Relaxed surfaces of CsN3 (I4/mcm)

Miller indices refer to the conventional cell with roughly a = 6.5 Å, c = 7.9 Å. A slab's termination, or an adsorbate's site, needn't be the most stable one. Unless it was free, the lattice is the bulk crystal's, which may come from another functional.

A (112) slab (8 Cs and 24 N atoms), relaxed in r2SCAN+rVV10:
32
Lattice="6.0767 0 0 0 9.1738 0 0 0 26.9513" pbc="T T F"
N 4.131 6.88 8.688
Cs 2.153 0.011 8.955
Cs 2.153 4.576 8.955
N 5.157 1.114 9.054
N 5.158 2.293 9.056
N 5.157 3.472 9.054
N 5.181 6.88 9.206
N 0.162 6.88 9.735
N 1.749 2.293 11.142
N 2.62 2.293 11.937
N 2.604 5.703 11.934
N 2.604 6.88 11.933
N 2.604 8.058 11.934
Cs 5.641 4.6 11.987
Cs 5.641 9.16 11.987
N 3.488 2.293 12.731
N 5.132 6.88 14.22
Cs 2.979 0.013 14.964
N 6.017 1.116 15.018
N 6.017 2.293 15.019
N 6.017 3.471 15.018
Cs 2.979 4.573 14.964
N 6.001 6.88 15.015
N 0.795 6.88 15.809
N 2.382 2.293 17.216
N 3.44 2.293 17.746
N 3.464 5.701 17.898
N 3.463 6.88 17.895
N 3.464 8.059 17.898
Cs 0.391 4.598 17.997
Cs 0.391 9.163 17.997
N 4.49 2.293 18.263

A (102) slab (14 Cs and 42 N atoms), relaxed in r2SCAN+rVV10:
56
Lattice="6.4868 0 0 0 15.2271 0 0 0 27.4402" pbc="T T F"
N 5.904 6.014 8.34
N 0.583 13.628 8.34
Cs 6.458 1.367 8.634
Cs 0.028 8.98 8.634
N 0.07 5.156 8.809
N 6.417 12.769 8.809
N 0.728 4.296 9.278
N 5.759 11.91 9.278
N 4.062 2.744 10.082
N 2.425 10.358 10.082
Cs 3.339 5.805 10.238
Cs 3.148 13.419 10.238
N 3.186 2.033 10.41
N 3.301 9.647 10.41
N 2.307 1.316 10.738
N 4.18 8.93 10.738
N 5.598 0.006 11.414
N 0.888 7.62 11.414
N 0.056 6.938 11.894
N 6.431 14.551 11.894
Cs 0.006 3.097 12.119
Cs 6.481 10.711 12.119
N 5.711 6.26 12.38
N 0.776 13.874 12.38
N 2.449 4.9 13.242
N 4.038 12.513 13.242
Cs 3.238 0.367 13.72
N 3.243 4.173 13.72
Cs 3.249 7.98 13.72
N 3.243 11.787 13.72
N 4.038 3.447 14.198
N 2.449 11.06 14.198
N 0.776 2.086 15.061
N 5.711 9.7 15.061
Cs 6.481 5.249 15.321
Cs 0.006 12.863 15.321
N 6.431 1.409 15.546
N 0.056 9.022 15.546
N 5.598 0.727 16.027
N 0.888 8.34 16.027
N 4.18 7.03 16.702
N 2.307 14.644 16.702
N 3.301 6.313 17.031
N 3.186 13.927 17.031
Cs 3.148 2.542 17.202
Cs 3.339 10.155 17.202
N 2.425 5.602 17.358
N 4.062 13.216 17.358
N 5.759 4.051 18.162
N 0.728 11.664 18.162
N 6.417 3.191 18.632
N 0.07 10.804 18.632
Cs 0.028 6.98 18.806
Cs 6.458 14.593 18.806
N 0.583 2.332 19.1
N 5.904 9.946 19.1

A (100) slab (8 Cs and 24 N atoms), relaxed in r2SCAN+rVV10:
32
Lattice="6.4868 0 0 0 7.9717 0 0 0 27.7763" pbc="T T F"
N 0.95 0 8.36
N 5.536 3.986 8.36
N 0.029 0 9.081
Cs 3.243 1.993 9.069
N 6.458 3.986 9.081
Cs 3.243 5.979 9.069
N 5.581 0 9.811
N 0.906 3.986 9.811
N 2.457 0 11.463
N 4.03 3.986 11.463
Cs 0 1.993 12.224
Cs 0 5.979 12.224
N 3.28 0 12.307
N 3.207 3.986 12.307
N 4.103 0 13.149
N 2.384 3.986 13.149
N 0.86 0 14.628
N 5.627 3.986 14.628
N 0.037 0 15.47
N 6.45 3.986 15.47
Cs 3.243 1.993 15.552
Cs 3.243 5.979 15.552
N 5.7 0 16.313
N 0.786 3.986 16.313
N 2.337 0 17.966
N 4.149 3.986 17.966
N 3.272 0 18.696
Cs 0 1.993 18.708
N 3.215 3.986 18.696
Cs 0 5.979 18.708
N 4.194 0 19.416
N 2.293 3.986 19.416

A (101) slab (12 Cs and 36 N atoms), relaxed in r2SCAN+rVV10:
48
Lattice="6.4868 0 0 0 10.2775 0 0 0 31.4744" pbc="T T F"
Cs 6.18 4.777 8.133
N 2.247 6.3 8.569
N 5.836 1.96 8.896
N 3.13 6.074 9.307
N 0.048 1.278 9.554
N 4.028 5.84 10.042
N 0.753 0.602 10.21
Cs 3.26 2.457 10.672
Cs 0.078 7.848 10.697
N 0.791 4.618 11.106
N 4.129 9.82 11.519
N 6.484 4.115 11.819
N 3.266 9.265 12.089
N 5.692 3.613 12.53
N 2.399 8.707 12.666
Cs 3.227 5.668 13.158
Cs 0.059 0.532 13.297
N 2.469 2.617 13.785
N 5.695 7.669 13.784
N 3.295 2.087 14.437
N 0.035 7.205 14.483
N 4.12 1.558 15.089
N 0.863 6.741 15.182
Cs 0.061 3.666 15.71
Cs 3.304 8.742 15.764
N 4.106 5.667 16.293
N 0.877 0.573 16.385
N 0.052 0.043 17.038
N 3.279 5.203 16.992
N 2.451 4.739 17.69
N 5.712 9.791 17.689
Cs 3.303 1.599 18.178
Cs 6.47 6.74 18.317
N 5.642 3.701 18.809
N 2.448 8.795 18.944
N 0.023 3.143 19.385
N 3.241 8.293 19.656
N 0.886 2.588 19.955
N 4.035 7.79 20.369
Cs 3.321 4.56 20.778
Cs 0.016 9.951 20.803
N 3.996 1.529 21.264
N 0.784 6.568 21.432
N 3.292 0.852 21.92
N 6.374 6.334 22.167
N 2.593 0.171 22.579
N 5.491 6.108 22.905
Cs 2.936 7.631 23.342
